Relaxed structures: CdTe/Zn0.4375Cd0.5625Te on CdTe(110)

Each layer is strained to the substrate's lattice, and an alloy is one quasirandom cell.

Bulk Zn0.4375Cd0.5625Te, strained in its (110) plane (9 Cd, 16 Te and 7 Zn atoms), relaxed in r2SCAN+rVV10:
32
Lattice="9.232 0 0 0 13.056 0 0 0 8.7497" pbc="T T T"
Te 7.041 5.08 1.1
Cd 4.581 6.535 1.137
Zn 0.037 6.6 1.137
Te 2.305 11.452 1.1
Zn 0.033 12.98 1.135
Zn 4.583 12.988 1.134
Te 2.195 4.956 1.191
Te 6.927 11.562 1.194
Te 0.113 1.629 3.187
Te 4.496 1.657 3.175
Zn 2.282 3.226 3.216
Cd 6.937 3.195 3.223
Te 0.003 8.315 3.185
Zn 2.291 9.808 3.222
Zn 6.946 9.819 3.214
Te 4.62 8.406 3.258
Te 2.311 4.798 5.367
Cd 0.041 6.545 5.426
Cd 4.573 6.555 5.415
Te 6.931 11.35 5.375
Cd 0.036 12.954 5.427
Cd 4.575 12.96 5.423
Te 6.918 4.925 5.471
Te 2.295 11.242 5.473
Cd 2.295 3.192 7.712
Cd 6.944 3.203 7.722
Te 4.496 8.281 7.667
Zn 2.288 9.799 7.725
Cd 6.945 9.767 7.728
Te 0 1.504 7.751
Te 4.622 1.529 7.754
Te 0.122 8.194 7.753

A superlattice of the two layers (50 Cd, 64 Te and 14 Zn atoms), relaxed in r2SCAN:
128
Lattice="9.232 0 0 0 13.056 0 0 0 35.9633" pbc="T T T"
Te 2.305 11.32 1.069
Te 2.307 4.877 1.202
Te 6.923 4.922 1.217
Cd 0.017 6.539 1.186
Cd 4.596 6.537 1.201
Te 6.924 11.401 1.215
Cd 0.022 13.004 1.188
Cd 4.591 13.002 1.175
Te 0.005 1.597 3.488
Te 4.613 1.594 3.481
Cd 2.31 3.234 3.502
Cd 6.924 3.234 3.492
Te 0.004 8.141 3.516
Te 4.615 8.145 3.523
Cd 2.308 9.776 3.455
Cd 6.926 9.767 3.522
Te 2.311 4.866 5.811
Te 6.927 4.864 5.805
Cd 0.004 6.499 5.819
Cd 4.618 6.498 5.816
Te 2.31 11.403 5.774
Te 6.927 11.41 5.82
Cd 0.005 13.037 5.808
Cd 4.616 13.038 5.807
Te 0.005 1.607 8.119
Te 4.618 1.605 8.123
Cd 2.311 3.24 8.123
Cd 6.927 3.236 8.115
Te 0.004 8.138 8.124
Te 4.618 8.143 8.111
Cd 2.31 9.777 8.093
Cd 6.928 9.771 8.123
Te 2.312 4.873 10.43
Te 6.928 4.876 10.416
Cd 0.005 6.508 10.437
Cd 4.619 6.504 10.411
Te 2.311 11.396 10.414
Te 6.929 11.4 10.432
Cd 0.005 13.033 10.429
Cd 4.618 13.031 10.436
Te 0.004 1.614 12.734
Te 4.62 1.606 12.749
Cd 2.313 3.243 12.74
Cd 6.926 3.241 12.72
Te 4.619 8.132 12.715
Cd 2.31 9.765 12.727
Cd 6.929 9.762 12.735
Te 0.005 8.125 12.759
Te 6.928 4.848 15.04
Cd 4.621 6.495 15.017
Te 2.308 11.412 15.026
Te 6.932 11.405 15.033
Cd 0.003 13.042 15.042
Te 2.313 4.848 15.067
Cd 0.004 6.496 15.076
Cd 4.622 13.044 15.072
Cd 6.947 3.2 17.348
Te 4.617 8.206 17.266
Te 0.005 1.515 17.416
Te 4.62 1.554 17.436
Cd 2.294 3.199 17.374
Te 0.014 8.114 17.407
Cd 2.29 9.816 17.361
Cd 6.955 9.809 17.369
Te 7.037 5.056 19.499
Cd 4.593 6.531 19.543
Te 2.198 4.967 19.607
Zn 0.023 6.572 19.572
Te 2.308 11.555 19.628
Te 6.926 11.596 19.602
Zn 0.022 13.027 19.583
Zn 4.594 13.041 19.589
Te 0.102 1.67 21.628
Te 4.5 1.699 21.623
Zn 2.28 3.253 21.647
Te 0.001 8.331 21.585
Te 4.616 8.423 21.649
Zn 6.944 9.842 21.617
Cd 6.932 3.23 21.658
Zn 2.288 9.826 21.671
Te 2.307 4.834 23.788
Cd 0.036 6.577 23.84
Cd 4.569 6.593 23.829
Te 6.927 11.365 23.784
Cd 4.571 12.976 23.848
Te 6.913 4.965 23.897
Te 2.29 11.258 23.92
Cd 0.031 12.973 23.853
Cd 2.292 3.215 26.128
Cd 6.94 3.233 26.145
Te 4.493 8.302 26.096
Cd 6.939 9.791 26.148
Te 9.227 1.53 26.174
Te 4.619 1.557 26.171
Te 0.115 8.218 26.173
Zn 2.285 9.818 26.167
Te 7.037 5.098 28.284
Zn 0.033 6.617 28.303
Cd 4.579 6.559 28.322
Te 2.305 11.481 28.282
Zn 0.031 13.004 28.309
Zn 4.582 13.02 28.3
Te 2.193 4.976 28.36
Te 6.923 11.588 28.366
Te 4.495 1.685 30.341
Te 0.001 8.345 30.338
Te 0.109 1.647 30.366
Zn 2.278 3.244 30.388
Cd 6.935 3.219 30.417
Te 4.619 8.433 30.446
Zn 2.289 9.831 30.399
Zn 6.946 9.848 30.393
Te 2.309 4.848 32.515
Cd 0.039 6.574 32.572
Cd 4.571 6.587 32.607
Te 6.926 11.372 32.56
Cd 0.036 12.972 32.612
Cd 4.571 12.975 32.578
Te 6.918 4.975 32.652
Te 2.299 11.255 32.657
Te 4.619 1.61 34.853
Te 9.229 1.62 34.872
Cd 2.311 3.249 34.857
Cd 6.922 3.26 34.898
Te 0.108 8.235 34.878
Te 4.497 8.24 34.913
Cd 6.92 9.749 34.884
Zn 2.3 9.763 34.878
